Relaxed structures: Fm-3m TiN(100) on Ia-3 Dy2O3(110)

9 cells of TiN(100) on 1 of Dy2O3(110), with [011] along [1-1-1]; the film is strained by +1.9% and −3.9% in the plane and +0.5% along its normal. The learned potential PET-MAD placed the film on the substrate, for up to three pairs of terminations. DFT then relaxed up to 6 Å on each side of the interface, with the rest of the substrate held and the rest of the film rigid, and the same atoms of each slab alone.

The interface (40 Dy, 54 N, 60 O and 54 Ti atoms), relaxed in r2SCAN+rVV10:
208
Lattice="9.1537 0 0 -3.0512 8.6302 0 0 0 43.2" pbc="T T F"
O 5.145 0.819 6.565
Dy 1.732 5.115 6.609
O 3.921 5.131 6.648
O 5.414 7.994 6.576
Dy 4.372 2.923 6.81
O -0.434 5.513 6.774
Dy -1.75 7.255 6.827
O 2.042 3.065 6.898
Dy 7.298 1.181 6.987
O 6.482 3.267 6.961
Dy 4.388 6.594 8.191
O -0.758 8.537 8.195
O 2.034 6.392 8.322
Dy -1.495 4.277 8.446
O -0.49 2.267 8.48
Dy 1.499 8.612 8.511
O 6.594 6.322 8.599
O 6.784 0.093 8.847
Dy 1.683 2.012 8.798
O 4.015 2.174 8.837
O 4.064 5.603 10.238
Dy -1.329 7.393 10.212
O 6.587 3.245 10.261
O -0.474 5.253 10.344
Dy 7.806 1.363 10.424
Dy 1.725 5.671 10.44
O 2.048 3.466 10.509
O 0.847 0.788 10.599
O 0.833 7.826 10.582
Dy 4.392 3.39 10.662
O 3.904 8.624 11.974
Dy 7.432 4.454 12.053
O -2.324 6.708 12.063
O 3.779 1.839 12.206
Dy 1.526 2.158 12.294
Dy 4.577 6.473 12.294
O -0.727 2.476 12.383
O 2.324 6.237 12.525
Dy 1.722 8.491 12.535
O 5.25 4.321 12.614
Dy 7.825 0.94 13.922
O 2.199 3.51 13.998
O -0.852 5.114 14.008
O 0.997 0.856 14.086
Dy 4.38 2.958 14.163
Dy -1.722 7.273 14.163
O 0.475 7.698 14.239
O 5.628 1.086 14.328
O 5.106 7.374 14.317
Dy 1.329 5.533 14.403
O 5.375 4.233 15.711
O 8.157 2.112 15.8
Dy 1.329 2.297 15.79
O 2.577 6.612 15.943
Dy 4.577 0 16.031
Dy -1.526 4.315 16.031
O 3.526 2.018 16.119
Dy 4.774 6.334 16.272
O -2.054 6.518 16.262
O 0.727 4.397 16.351
O 0.997 1.256 17.745
Dy 4.774 3.097 17.659
O 0.475 7.545 17.734
O 5.628 0.932 17.823
Dy 7.825 1.357 17.899
Dy 1.722 5.672 17.899
O 5.106 7.774 17.976
O 6.955 3.516 18.054
O 3.904 5.12 18.065
Dy -1.722 7.691 18.14
O 0.816 4.305 19.41
Dy 4.378 0.154 19.542
O 3.793 2.389 19.546
Dy 1.53 2.163 19.731
O 6.828 6.149 19.692
Dy 4.582 6.48 19.765
O 2.342 6.812 19.823
O 8.414 1.89 20.035
Dy -1.331 4.147 19.992
O -0.875 8.614 20.104
Dy 1.769 5.269 21.363
O 5.235 0.84 21.534
O 4.077 5.178 21.512
O 5.267 7.803 21.599
Dy 4.372 3.004 21.703
O 2.053 3.067 21.691
Dy -1.712 7.241 21.669
O 6.623 3.359 21.779
O -0.455 5.405 21.782
Dy 7.441 1.219 22.012
O 2.131 6.521 23.062
O -0.681 8.505 23.089
Dy 4.36 6.649 23.273
Dy -1.374 4.294 23.387
Dy 1.527 8.552 23.433
Dy 1.721 1.853 23.488
O -0.405 2.324 23.46
O 3.797 2.435 23.776
O 6.389 5.916 23.762
O 6.717 0.071 23.864
N 1.732 1.345 25.849
N -1.3 4.221 25.815
N 1.742 4.214 25.829
N 4.837 1.293 25.947
Ti 3.42 2.771 25.88
N 4.808 4.228 25.905
Ti 6.324 5.698 25.87
N 1.719 7.121 25.898
N 4.786 7.078 25.873
N 7.862 1.348 26.045
N -1.295 7.102 25.985
Ti 3.376 8.565 25.954
Ti 0.154 2.759 26.058
Ti 6.313 2.763 26.114
Ti 3.198 5.641 26.098
Ti 0.256 5.677 26.097
Ti -2.833 8.52 26.118
Ti 0.15 8.508 26.157
N 3.296 2.778 28.019
N 6.323 5.651 28.031
Ti 4.801 1.335 28.095
Ti 7.841 1.325 28.138
Ti 1.759 1.373 28.076
N 0.212 2.781 28.064
N 6.326 2.781 28.074
Ti -1.314 4.229 28.061
Ti 1.764 4.184 28.071
Ti 4.801 4.222 28.082
N 3.269 5.649 28.06
N 0.233 5.654 28.062
Ti -1.324 7.076 28.122
Ti 1.768 7.115 28.103
Ti 4.802 7.068 28.087
N -2.825 8.534 28.079
N 0.215 8.53 28.102
N 3.286 8.528 28.062
Ti 3.275 5.651 30.147
N 1.752 1.338 30.214
N 4.805 1.34 30.222
N 7.854 1.342 30.236
Ti 0.232 2.78 30.15
Ti 3.274 2.776 30.153
Ti 6.326 2.779 30.159
N -1.302 4.215 30.21
N 1.753 4.216 30.206
N 4.801 4.215 30.211
Ti 0.223 5.65 30.152
Ti 6.327 5.656 30.17
N -1.303 7.091 30.229
N 1.751 7.087 30.221
N 4.802 7.089 30.217
Ti -2.827 8.528 30.161
Ti 0.228 8.531 30.165
Ti 3.275 8.527 30.178
Ti 1.751 1.337 32.33
Ti 4.802 1.337 32.33
Ti 7.854 1.337 32.33
N 0.224 2.777 32.3
N 3.275 2.777 32.3
N 6.327 2.777 32.3
Ti -1.3 4.214 32.33
Ti 1.751 4.214 32.33
Ti 4.802 4.214 32.33
N 0.224 5.654 32.3
N 3.275 5.654 32.3
N 6.327 5.654 32.3
Ti -1.3 7.091 32.33
Ti 1.751 7.091 32.33
Ti 4.802 7.091 32.33
N -2.827 8.531 32.3
N 0.224 8.531 32.3
N 3.275 8.531 32.3
N 1.749 1.338 34.436
N 4.8 1.338 34.436
N 7.852 1.338 34.436
Ti 0.224 2.775 34.416
Ti 3.275 2.775 34.416
Ti 6.326 2.775 34.416
N -1.302 4.215 34.436
N 1.749 4.215 34.436
N 4.8 4.215 34.436
Ti 0.224 5.652 34.416
Ti 3.275 5.652 34.416
Ti 6.326 5.652 34.416
N -1.302 7.091 34.436
N 1.749 7.091 34.436
N 4.8 7.091 34.436
Ti -2.827 8.528 34.416
Ti 0.224 8.528 34.416
Ti 3.275 8.528 34.416
Ti 1.748 1.338 36.424
Ti 4.8 1.338 36.424
Ti 7.851 1.338 36.424
Ti -1.303 4.215 36.424
Ti 1.748 4.215 36.424
Ti 4.8 4.215 36.424
Ti -1.303 7.092 36.424
Ti 1.748 7.092 36.424
Ti 4.8 7.092 36.424
N 0.224 2.778 36.615
N 3.275 2.778 36.615
N 6.327 2.778 36.615
N 0.224 5.655 36.615
N 3.276 5.655 36.615
N 6.327 5.655 36.615
N -2.827 8.532 36.615
N 0.224 8.532 36.615
N 3.276 8.532 36.615

The slab of Ia-3 Dy2O3(110) alone (40 Dy and 60 O atoms), relaxed in r2SCAN+rVV10:
100
Lattice="9.1537 0 0 -3.0512 8.6302 0 0 0 30.24" pbc="T T F"
O 5.145 0.819 6.519
O 5.414 7.994 6.529
Dy 1.732 5.115 6.562
O 3.921 5.131 6.601
O -0.434 5.513 6.727
Dy 4.372 2.923 6.764
Dy -1.75 7.255 6.78
Dy 7.298 1.181 6.94
O 2.042 3.065 6.851
O 6.482 3.267 6.915
Dy 4.388 6.594 8.144
O -0.758 8.537 8.149
O 2.034 6.392 8.275
O -0.49 2.267 8.433
Dy -1.495 4.277 8.399
Dy 1.499 8.612 8.465
O 6.594 6.322 8.552
O 6.784 0.093 8.8
Dy 1.683 2.012 8.751
O 4.015 2.174 8.79
O 6.587 3.245 10.214
O 4.064 5.603 10.191
Dy -1.329 7.393 10.166
O -0.474 5.253 10.297
Dy 7.806 1.363 10.377
Dy 1.725 5.671 10.393
O 2.048 3.466 10.462
O 0.833 7.826 10.536
O 0.847 0.788 10.553
Dy 4.392 3.39 10.615
O 3.904 8.624 11.928
Dy 7.432 4.454 12.007
O -2.324 6.708 12.016
O 3.779 1.839 12.159
Dy 1.526 2.158 12.247
Dy 4.577 6.473 12.247
O -0.727 2.476 12.336
O 2.324 6.237 12.479
Dy 1.722 8.491 12.488
O 5.25 4.321 12.567
Dy 7.825 0.94 13.875
O 0.997 0.856 14.039
O 2.199 3.51 13.951
O -0.852 5.114 13.961
Dy 4.38 2.958 14.116
Dy -1.722 7.273 14.116
O 0.475 7.698 14.192
O 5.628 1.086 14.281
O 5.106 7.374 14.27
Dy 1.329 5.533 14.357
Dy 1.329 2.297 15.744
O 5.375 4.233 15.665
O 8.157 2.112 15.753
O 2.577 6.612 15.896
Dy 4.577 0 15.984
Dy -1.526 4.315 15.984
O 3.526 2.018 16.073
Dy 4.774 6.334 16.225
O -2.054 6.518 16.216
O 0.727 4.397 16.304
Dy 4.774 3.097 17.612
O 0.997 1.256 17.698
O 0.475 7.545 17.688
O 5.628 0.932 17.776
Dy 7.825 1.357 17.853
Dy 1.722 5.672 17.853
O 5.106 7.774 17.929
O 6.955 3.516 18.007
O 3.904 5.12 18.018
Dy -1.722 7.691 18.094
O 0.839 4.313 19.395
Dy 4.375 0.147 19.481
O 3.784 2.394 19.49
Dy 1.526 2.147 19.7
O 6.829 6.157 19.652
Dy 4.581 6.484 19.709
O 2.323 6.802 19.795
Dy -1.315 4.167 19.93
O 8.428 1.919 19.97
O -0.865 8.624 20.047
O 5.283 0.839 21.425
Dy 1.751 5.29 21.354
O 4.033 5.183 21.465
O 5.231 7.828 21.463
Dy 4.4 2.989 21.605
O 2.079 3.049 21.705
O 6.627 3.39 21.712
Dy -1.748 7.271 21.679
O -0.483 5.39 21.763
Dy 7.506 1.246 21.994
O 2.311 0.008 23.065
O 2.058 6.506 23.128
Dy 4.338 6.695 23.148
Dy 4.635 0.038 23.331
Dy -1.497 4.352 23.297
O -0.349 2.458 23.415
Dy 1.818 1.986 23.521
O 6.411 6.087 23.475
O 3.99 2.227 23.644
O 6.774 0.07 23.712

The strained slab of Fm-3m TiN(100) alone (54 N and 54 Ti atoms), relaxed in r2SCAN+rVV10:
108
Lattice="9.1537 0 0 -3.0512 8.6302 0 0 0 24" pbc="T T F"
N 1.744 1.338 6.646
N 4.795 1.338 6.646
N 7.847 1.338 6.646
N -1.307 4.215 6.646
N 1.744 4.215 6.646
N 4.795 4.215 6.646
N -1.307 7.092 6.646
N 1.744 7.092 6.646
N 4.795 7.092 6.646
Ti 0.218 2.777 6.826
Ti 3.27 2.777 6.826
Ti 6.321 2.777 6.826
Ti 0.218 5.654 6.826
Ti 3.27 5.654 6.826
Ti 6.321 5.653 6.826
Ti -2.833 8.53 6.826
Ti 0.219 8.53 6.826
Ti 3.27 8.53 6.826
N 0.219 2.777 8.806
N 3.27 2.777 8.806
N 6.321 2.777 8.806
N 0.219 5.654 8.806
N 3.27 5.654 8.806
N 6.321 5.654 8.806
N -2.833 8.53 8.806
N 0.219 8.53 8.806
N 3.27 8.53 8.806
Ti 1.744 1.339 8.854
Ti 4.795 1.338 8.854
Ti 7.847 1.339 8.854
Ti -1.307 4.215 8.854
Ti 1.744 4.215 8.854
Ti 4.795 4.215 8.854
Ti -1.307 7.092 8.854
Ti 1.744 7.092 8.854
Ti 4.796 7.092 8.854
Ti 0.219 2.777 10.904
Ti 3.27 2.777 10.904
Ti 6.321 2.777 10.904
Ti 0.219 5.654 10.904
Ti 3.27 5.654 10.904
Ti 6.321 5.654 10.904
Ti -2.833 8.531 10.904
Ti 0.219 8.531 10.904
Ti 3.27 8.53 10.904
N 1.744 1.339 10.97
N 4.796 1.339 10.97
N 7.847 1.339 10.97
N -1.307 4.215 10.97
N 1.744 4.215 10.97
N 4.795 4.215 10.97
N -1.307 7.092 10.97
N 1.744 7.092 10.97
N 4.795 7.092 10.97
N 0.218 2.778 13.047
N 3.269 2.778 13.047
N 6.32 2.778 13.047
N 0.218 5.655 13.047
N 3.269 5.655 13.047
N 6.32 5.655 13.047
N -2.834 8.532 13.047
N 0.218 8.532 13.047
N 3.269 8.532 13.047
Ti 1.744 1.339 13.076
Ti 4.796 1.339 13.076
Ti 7.847 1.339 13.076
Ti -1.307 4.215 13.076
Ti 1.745 4.215 13.076
Ti 4.796 4.215 13.076
Ti -1.307 7.092 13.076
Ti 1.745 7.092 13.076
Ti 4.796 7.092 13.076
N 1.743 1.339 15.183
N 4.794 1.339 15.183
N 7.845 1.339 15.183
Ti 0.217 2.776 15.163
Ti 3.269 2.776 15.163
Ti 6.32 2.776 15.163
N -1.308 4.216 15.183
N 1.743 4.216 15.183
N 4.794 4.216 15.183
Ti 0.217 5.652 15.163
Ti 3.269 5.652 15.163
Ti 6.32 5.652 15.163
N -1.308 7.093 15.183
N 1.743 7.093 15.183
N 4.794 7.093 15.183
Ti -2.834 8.529 15.163
Ti 0.217 8.529 15.163
Ti 3.269 8.529 15.163
Ti 1.742 1.339 17.171
Ti 4.793 1.339 17.171
Ti 7.844 1.339 17.171
Ti -1.31 4.216 17.171
Ti 1.742 4.216 17.171
Ti 4.793 4.216 17.171
Ti -1.309 7.093 17.171
Ti 1.742 7.093 17.171
Ti 4.793 7.093 17.171
N 0.218 2.779 17.362
N 3.269 2.779 17.362
N 6.32 2.779 17.362
N 0.218 5.656 17.362
N 3.269 5.656 17.362
N 6.32 5.656 17.362
N -2.833 8.533 17.362
N 0.218 8.533 17.362
N 3.269 8.533 17.362

The interface (40 Dy, 54 N, 60 O and 54 Ti atoms), relaxed in r2SCAN+rVV10:
208
Lattice="9.1537 0 0 -3.0512 8.6302 0 0 0 43.2" pbc="T T F"
O 0.855 4.252 6.545
O 3.824 2.335 6.607
Dy 4.31 0.214 6.732
O 6.643 5.915 6.763
O 2.444 6.97 6.803
Dy 1.538 2.22 6.912
Dy 4.603 6.518 6.941
O -0.663 1.954 7.115
Dy -1.241 4.162 7.09
O 2.265 0.017 7.154
Dy 1.72 5.336 8.257
O 4.033 5.219 8.534
O 5.244 7.819 8.495
O 5.243 0.812 8.556
Dy 4.401 2.991 8.646
Dy -1.712 7.254 8.57
O 2.08 3.1 8.831
O 6.592 3.377 8.791
O -0.466 5.39 8.792
Dy 7.465 1.255 8.896
O -0.734 8.53 10.207
O 2.052 6.427 10.282
Dy 4.372 6.618 10.326
O -0.462 2.306 10.471
Dy -1.512 4.323 10.546
Dy 4.572 0 10.559
O 6.577 6.33 10.61
Dy 1.731 2.022 10.774
O 4.048 2.21 10.774
O 6.841 0.073 10.869
O 6.577 3.229 12.247
Dy -1.329 7.412 12.171
O -0.475 5.248 12.335
O 4.048 5.572 12.257
Dy 7.825 1.357 12.412
Dy 1.722 5.672 12.412
O 2.054 3.459 12.489
O 0.852 0.805 12.577
O 0.852 7.831 12.566
Dy 4.38 3.375 12.653
Dy 7.432 4.454 14.04
O -2.324 6.708 14.049
O 3.904 8.624 13.961
O 3.779 1.839 14.192
Dy 1.526 2.158 14.28
Dy 4.577 6.473 14.28
O -0.727 2.476 14.369
O 2.324 6.237 14.512
Dy 1.722 8.491 14.521
O 5.25 4.321 14.6
Dy 7.825 0.94 15.908
O 2.199 3.51 15.984
O -0.852 5.114 15.994
O 0.997 0.856 16.072
Dy 4.38 2.958 16.149
Dy -1.722 7.273 16.149
O 0.475 7.698 16.226
O 5.628 1.086 16.314
O 5.106 7.374 16.303
Dy 1.329 5.533 16.39
O 5.375 4.233 17.698
O 8.157 2.112 17.786
Dy 1.329 2.297 17.776
O 2.577 6.612 17.929
Dy 4.577 0 18.017
Dy -1.526 4.315 18.017
O 3.526 2.018 18.106
O -2.054 6.518 18.249
O 0.727 4.397 18.337
Dy 4.774 6.334 18.258
O 0.995 1.234 19.71
Dy 4.777 3.098 19.66
O 0.458 7.539 19.718
O 5.608 0.932 19.82
Dy 7.807 1.319 19.844
Dy 1.747 5.689 19.872
O 5.105 7.738 19.995
O 6.975 3.531 20.062
O 3.916 5.114 20.052
Dy -1.748 7.684 20.106
O 0.888 4.335 21.412
Dy 4.345 0.121 21.518
O 3.733 2.383 21.528
Dy 1.48 2.166 21.74
O 6.846 6.145 21.711
O 2.366 6.82 21.813
O 8.428 1.833 21.882
Dy 4.559 6.374 21.857
Dy -1.279 4.158 22.02
O 2.165 0.048 22.072
Dy 1.726 5.242 23.327
O 3.899 4.926 23.397
O 5.177 0.767 23.459
O 6.639 3.19 23.453
Dy -1.75 7.332 23.497
Dy 7.304 1.013 23.596
Dy 4.538 2.889 23.56
O 5.254 7.712 23.626
O 1.293 3.096 23.809
O -0.32 5.783 23.832
Ti 1.029 3.124 25.698
N 0.11 1.287 25.846
N 1.831 5.145 25.83
N 6.604 0.34 25.933
N 2.9 2.236 25.902
Ti -0.068 6.021 25.936
N -1.914 7.047 25.894
N 0.798 7.989 25.938
N 5.507 3.212 25.967
N -0.889 4.142 26.02
N 4.53 6.098 26.038
Ti 5.365 7.927 26.027
Ti 2.016 0.374 26.135
Ti 4.746 1.185 26.105
Ti 3.682 4.272 26.132
Ti 6.381 5.099 26.134
Ti 2.662 7.071 26.142
Ti 7.395 2.37 26.169
N 0.984 3.195 28.04
N 1.995 0.336 28.088
Ti 6.596 0.335 28.115
Ti 0.13 1.314 28.094
N 4.702 1.275 28.104
Ti 2.833 2.269 28.106
N 7.418 2.261 28.127
Ti 5.53 3.199 28.134
Ti -0.842 4.167 28.14
N 3.68 4.179 28.112
Ti 1.793 5.102 28.101
N 6.405 5.12 28.102
N -0.046 6.08 28.061
Ti -1.897 7.043 28.088
N 2.665 7.037 28.101
Ti 0.796 7.975 28.124
N 5.398 8.006 28.082
Ti 4.535 6.098 28.158
Ti 1.996 0.329 30.172
N 6.574 0.328 30.249
N 0.135 1.292 30.233
Ti 4.707 1.292 30.185
N 2.84 2.249 30.238
Ti 7.425 2.245 30.193
Ti 0.984 3.209 30.209
N -0.882 4.163 30.249
Ti 3.688 4.162 30.183
N 1.825 5.124 30.236
Ti 6.406 5.126 30.187
Ti -0.04 6.077 30.186
N -1.903 7.041 30.24
Ti 2.667 7.043 30.187
N 0.807 8.001 30.244
Ti 5.384 8.006 30.185
N 5.558 3.208 30.256
N 4.534 6.087 30.262
N 1.997 0.33 32.328
N 4.71 1.289 32.328
N 7.422 2.248 32.328
N 0.98 3.207 32.328
N 3.693 4.166 32.328
N 6.405 5.125 32.328
N -0.037 6.084 32.328
N 2.675 7.043 32.328
N 5.388 8.002 32.328
Ti 6.572 0.331 32.358
Ti 0.131 1.29 32.358
Ti 2.843 2.249 32.358
Ti 5.555 3.208 32.358
Ti -0.886 4.167 32.358
Ti 1.826 5.126 32.358
Ti 4.538 6.085 32.358
Ti -1.903 7.043 32.358
Ti 0.809 8.002 32.358
Ti 1.995 0.329 34.444
Ti 4.707 1.288 34.444
Ti 7.419 2.247 34.444
Ti 0.978 3.206 34.444
Ti 3.69 4.165 34.444
Ti 6.402 5.124 34.444
Ti -0.039 6.083 34.444
Ti 2.673 7.042 34.444
Ti 5.385 8.001 34.444
N 6.574 0.33 34.464
N 0.132 1.288 34.464
N 2.844 2.247 34.464
N 5.556 3.206 34.464
N -0.885 4.165 34.464
N 1.827 5.124 34.464
N 4.539 6.083 34.464
N -1.902 7.042 34.464
N 0.81 8.001 34.464
Ti 6.574 0.329 36.452
Ti 0.133 1.288 36.452
Ti 2.845 2.247 36.452
Ti 5.557 3.205 36.452
Ti -0.885 4.164 36.452
Ti 1.828 5.123 36.452
Ti 4.54 6.082 36.452
Ti -1.902 7.041 36.452
Ti 0.81 8 36.452
N 1.998 0.331 36.643
N 4.71 1.29 36.643
N 7.423 2.248 36.643
N 0.981 3.207 36.643
N 3.693 4.166 36.643
N 6.405 5.125 36.643
N -0.036 6.084 36.643
N 2.676 7.043 36.643
N 5.388 8.002 36.643

The slab of Ia-3 Dy2O3(110) alone (40 Dy and 60 O atoms), relaxed in r2SCAN+rVV10:
100
Lattice="9.1537 0 0 -3.0512 8.6302 0 0 0 30.24" pbc="T T F"
O 0.855 4.252 6.518
O 3.824 2.335 6.58
Dy 4.31 0.214 6.705
O 6.643 5.915 6.736
O 2.444 6.97 6.777
Dy 1.538 2.22 6.885
Dy 4.603 6.518 6.914
O 2.265 0.017 7.127
O -0.663 1.954 7.088
Dy -1.241 4.162 7.063
Dy 1.72 5.336 8.23
O 5.243 0.812 8.529
O 4.033 5.219 8.507
Dy -1.712 7.254 8.543
O 5.244 7.819 8.468
Dy 4.401 2.991 8.619
O 2.08 3.1 8.804
O 6.592 3.377 8.764
O -0.466 5.39 8.765
Dy 7.465 1.255 8.87
O -0.734 8.53 10.18
O 2.052 6.427 10.255
Dy 4.372 6.618 10.299
O -0.462 2.306 10.444
Dy 4.572 0 10.532
Dy -1.512 4.323 10.519
O 6.577 6.33 10.583
Dy 1.731 2.022 10.747
O 4.048 2.21 10.747
O 6.841 0.073 10.842
Dy -1.329 7.412 12.144
O 6.577 3.229 12.22
O 4.048 5.572 12.23
O -0.475 5.248 12.308
Dy 7.825 1.357 12.385
Dy 1.722 5.672 12.385
O 2.054 3.459 12.462
O 0.852 7.831 12.54
O 0.852 0.805 12.55
Dy 4.38 3.375 12.626
O 3.904 8.624 13.934
Dy 7.432 4.454 14.013
O -2.324 6.708 14.022
O 3.779 1.839 14.165
Dy 1.526 2.158 14.253
O -0.727 2.476 14.342
Dy 4.577 6.473 14.253
O 2.324 6.237 14.485
Dy 1.722 8.491 14.494
O 5.25 4.321 14.573
Dy 7.825 0.94 15.881
O 0.997 0.856 16.045
O 2.199 3.51 15.957
O -0.852 5.114 15.967
Dy 4.38 2.958 16.122
Dy -1.722 7.273 16.122
O 0.475 7.698 16.199
O 5.628 1.086 16.287
O 5.106 7.374 16.277
Dy 1.329 5.533 16.363
Dy 1.329 2.297 17.75
O 5.375 4.233 17.671
O 8.157 2.112 17.759
O 2.577 6.612 17.902
Dy 4.577 0 17.99
Dy -1.526 4.315 17.99
O 3.526 2.018 18.079
Dy 4.774 6.334 18.231
O -2.054 6.518 18.222
O 0.727 4.397 18.31
Dy 4.786 3.114 19.615
O 0.998 1.234 19.699
O 0.463 7.531 19.679
O 5.632 0.928 19.777
Dy 7.819 1.36 19.84
Dy 1.739 5.662 19.849
O 5.109 7.779 19.927
O 6.972 3.543 20.042
O 3.915 5.134 20.022
Dy -1.746 7.687 20.064
O 3.756 2.352 21.441
O 0.884 4.262 21.429
Dy 4.384 0.098 21.469
O 6.817 6.177 21.676
Dy 1.515 2.12 21.76
Dy 4.525 6.497 21.827
O 2.295 6.761 21.795
O 8.395 1.897 21.948
Dy -1.346 4.179 22.079
O -0.85 8.602 22.078
O 3.973 5.033 23.297
Dy 1.731 5.113 23.267
O 5.287 0.792 23.359
Dy -1.732 7.237 23.434
Dy 4.345 2.933 23.454
O 5.34 7.898 23.478
O 6.577 3.257 23.614
Dy 7.312 1.19 23.661
O 2.104 2.962 23.711
O -0.376 5.595 23.679
